Relaxed point defects in SnGe7Te8 (R3m)

Each is one defect in a periodic cell, named by the atoms that it adds and removes. Nearby atoms may have rearranged, and its site needn't be the most stable one. Unless it was free, the lattice is the bulk crystal's, which may come from another functional.

One interstitial H atom (Ge28HSn4Te32, charge +1), loosely relaxed in HSE06:
65
Lattice="-8.4153 -4.8586 7.2788 0 9.7171 7.2788 -8.4153 4.8586 -7.2788" pbc="T T T"
Te -8.426 7.184 -5.172
Ge -8.413 2.549 -3.668
Ge -12.573 2.496 -3.623
Te -10.473 8.366 -1.726
Te -6.398 8.353 -1.73
Te -12.639 4.637 -1.61
Te -4.215 4.628 -1.617
Te -8.44 4.681 -1.625
Te -8.434 11.908 -1.59
Ge -12.651 0.135 -0.069
Ge -4.188 0.18 -0.074
Ge -8.433 7.415 -0.108
Sn -8.458 0.124 0.042
Ge -10.538 3.804 0.014
Ge -6.329 3.785 -0.012
Ge -10.487 11.057 0.074
Te -12.642 2.245 2.015
Te -4.223 2.253 2.026
Te -14.75 5.867 2.013
Te -10.532 5.869 1.999
Te -6.338 5.861 1.983
Te -2.098 5.859 1.996
Te -8.435 9.525 2.013
Te -6.312 13.144 2.018
Te -10.53 13.153 2.029
Te -8.428 2.332 2.111
Te -4.211 9.611 2.099
Te -12.606 9.596 2.16
Ge -4.222 4.915 3.512
Ge -12.64 -2.349 3.642
Ge -8.482 -2.342 3.602
Ge -8.416 4.918 3.581
Ge -12.641 4.976 3.589
Ge -6.316 8.662 3.627
Ge -14.737 1.369 3.651
Ge -10.548 1.381 3.664
Ge -6.326 1.394 3.676
Ge -2.096 1.379 3.668
Ge -10.533 8.657 3.652
Te -10.461 3.5 5.549
Te -6.395 3.469 5.478
Te -10.62 10.785 5.54
Te -2.163 10.788 5.538
Te -4.169 7.132 5.636
Te -14.671 10.784 5.572
Te -6.251 10.768 5.572
Te -8.427 -0.186 5.655
Te -12.629 7.094 5.675
Te -8.455 7.072 5.665
Ge -6.294 6.759 7.121
Ge -8.422 2.552 7.15
Sn -8.407 -4.796 7.313
Ge -10.516 -1.064 7.288
Ge -6.325 -1.067 7.302
Sn -12.63 2.491 7.284
Sn -4.223 2.508 7.287
Ge -14.732 6.207 7.293
Ge -10.574 6.198 7.353
H -6.277 5.325 7.686
Te -8.452 4.664 9.337
Te -10.551 8.291 9.294
Te -6.308 8.307 9.284
Ge -8.413 0.075 10.902
Ge -10.51 3.803 10.919
Ge -6.32 3.797 10.968

One interstitial H atom (Ge28HSn4Te32, atomic moments summing to 0.6 μB), loosely relaxed in HSE06:
65
Lattice="-8.4153 -4.8586 7.2788 0 9.7171 7.2788 -8.4153 4.8586 -7.2788" pbc="T T T"
Te -8.425 7.181 -5.172
Ge -8.414 2.559 -3.657
Ge -12.594 2.505 -3.577
Te -10.469 8.356 -1.734
Te -6.398 8.362 -1.724
Te -4.219 4.629 -1.618
Te -12.636 4.654 -1.588
Te -8.435 4.673 -1.625
Te -8.422 11.916 -1.605
Ge -4.212 0.147 -0.067
Ge -8.43 7.437 -0.083
Ge -12.634 0.148 -0.046
Sn -8.43 0.065 0.041
Sn -0.013 0.072 0.044
Ge -10.527 3.797 0.014
Ge -6.325 3.78 0.001
Te -12.643 2.247 2.023
Te -4.223 2.211 1.985
Te -6.339 5.841 1.965
Te -14.749 5.878 2.017
Te -10.538 5.869 1.994
Te -2.087 5.861 1.989
Te -8.434 9.521 2.007
Te -10.539 13.134 2.029
Te -6.311 13.148 2.02
Te -8.439 2.288 2.074
Te -4.212 9.6 2.098
Te -6.317 -1.375 2.17
Te -12.611 9.62 2.164
Ge -4.212 4.936 3.536
Ge -6.329 1.34 3.644
Ge -10.54 1.368 3.647
Ge -2.109 1.369 3.643
Ge -8.427 4.916 3.596
Ge -12.637 4.996 3.6
Ge -6.314 8.655 3.645
Ge -12.638 -2.341 3.655
Ge -8.462 -2.321 3.674
Ge -14.737 1.371 3.656
Ge -10.528 8.657 3.666
Te -10.463 3.498 5.54
Te -6.403 3.459 5.453
Te -4.142 7.082 5.531
Te -8.481 7.039 5.573
Te -14.667 10.791 5.594
Te -10.594 10.785 5.591
Te -6.256 10.762 5.553
Te -2.195 10.784 5.577
Te -8.429 -0.168 5.684
Te -12.636 7.102 5.673
Ge -6.288 6.82 7.131
Ge -8.404 2.604 7.169
Ge -10.527 -1.069 7.289
Ge -6.321 -1.061 7.306
Sn -12.63 2.506 7.297
Sn -4.245 2.55 7.287
Ge -14.73 6.217 7.303
Ge -10.543 6.201 7.308
Ge -2.089 6.199 7.298
H -6.281 5.28 7.527
Te -8.447 4.684 9.331
Te -10.542 8.275 9.311
Ge -8.414 0.09 10.911
Ge -10.513 3.796 10.931
Ge -6.324 3.817 10.944

One interstitial H atom (Ge28HSn4Te32, charge -1), relaxed in HSE06:
65
Lattice="-8.4153 -4.8586 7.2788 0 9.7171 7.2788 -8.4153 4.8586 -7.2788" pbc="T T T"
Te -10.53 3.488 -5.215
Te -8.401 7.185 -5.199
Ge -8.396 2.577 -3.671
Te -10.454 8.434 -1.753
Te -6.372 8.386 -1.751
Te -4.206 4.619 -1.676
Te -8.436 4.707 -1.662
Te -12.623 4.682 -1.631
Te -8.449 11.915 -1.603
Ge -4.208 0.132 -0.071
Ge -12.623 0.162 -0.08
Ge -6.325 3.744 -0.063
Ge -8.429 7.463 -0.122
Sn -8.391 0.062 -0.017
Ge -10.516 3.827 -0.016
Ge -10.503 11.092 0.146
Te -6.451 5.823 1.802
Te -12.621 2.266 1.984
Te -4.208 2.294 1.979
Te -14.713 5.885 1.962
Te -10.524 5.897 1.965
Te -8.391 9.538 2.034
Te -4.224 9.669 1.988
Te -6.311 13.185 1.994
Te -6.303 -1.368 2.068
Te -8.425 2.337 2.083
Te -12.626 9.621 2.142
H -4.181 7.12 3.146
Ge -4.201 5.547 3.471
Ge -12.621 -2.325 3.611
Ge -8.428 -2.284 3.613
Ge -14.713 1.4 3.639
Ge -10.517 1.403 3.641
Ge -6.268 1.462 3.63
Ge -2.137 1.462 3.629
Ge -8.412 4.936 3.564
Ge -12.611 5.024 3.583
Ge -6.26 8.629 3.579
Ge -4.201 -2.322 3.656
Ge -10.489 8.678 3.676
Te -10.462 3.521 5.531
Te -6.377 3.578 5.522
Te -6.239 10.727 5.487
Te -2.195 10.716 5.466
Te -8.394 -0.159 5.61
Te -12.629 7.133 5.643
Te -14.672 10.798 5.558
Te -10.586 10.809 5.564
Te -8.397 7.058 5.689
Te -4.221 7.18 6.022
Sn -8.445 -4.806 7.246
Ge -10.493 -1.128 7.204
Ge -8.396 2.601 7.162
Sn -4.203 2.583 7.244
Ge -6.306 -1.04 7.258
Sn -12.62 2.507 7.286
Ge -10.524 6.25 7.285
Ge -14.728 6.253 7.275
Ge -6.336 6.234 7.442
Te -10.373 0.949 9.056
Te -8.454 4.669 9.304
Te -10.525 8.321 9.277
Ge -8.401 0.065 10.823
Ge -10.594 3.753 10.836
Ge -6.342 3.813 10.948
